Relaxed structures: Sb2Te3 on MoTeS

In the stack, the two sheets are strained by up to about 3% to share a cell.

The stack (Mo7S7Sb8Te19), relaxed in r2SCAN+rVV10:
41
Lattice="8.7009 0 0 -4.3505 7.5352 0 0 0 28.1582" pbc="T T F"
Te 3.725 0.715 6.976
Te 0.625 1.798 6.97
Te 6.217 2.873 6.975
Te 3.107 3.948 6.978
Te 0 5.026 6.978
Te -3.104 6.093 6.972
Te 2.48 7.177 6.968
Mo 5.592 1.082 8.89
Mo 2.489 2.152 8.895
Mo -0.618 3.231 8.894
Mo 4.97 4.304 8.896
Mo 1.861 5.384 8.895
Mo -1.243 6.457 8.899
Mo 4.35 7.533 8.878
S 3.732 0.718 10.392
S 0.624 1.783 10.369
S 6.222 2.873 10.386
S 3.102 3.949 10.392
S 0.001 5.023 10.399
S -3.118 6.1 10.379
S 2.488 7.187 10.363
Te 0.299 2.704 13.84
Te 4.651 2.681 13.823
Te 2.486 6.421 13.847
Te -1.845 6.456 13.83
Sb 0.313 0.168 15.516
Sb 4.651 0.169 15.509
Sb -1.861 3.937 15.507
Sb 2.488 3.941 15.513
Te 2.485 1.416 17.471
Te 6.842 1.429 17.47
Te 0.307 5.194 17.471
Te 4.657 5.199 17.471
Sb 0.304 2.679 19.424
Sb 4.661 2.68 19.431
Sb 2.49 6.447 19.425
Sb -1.865 6.453 19.42
Te 0.309 0.17 21.096
Te 4.66 0.172 21.095
Te -1.866 3.934 21.094
Te 2.488 3.938 21.095
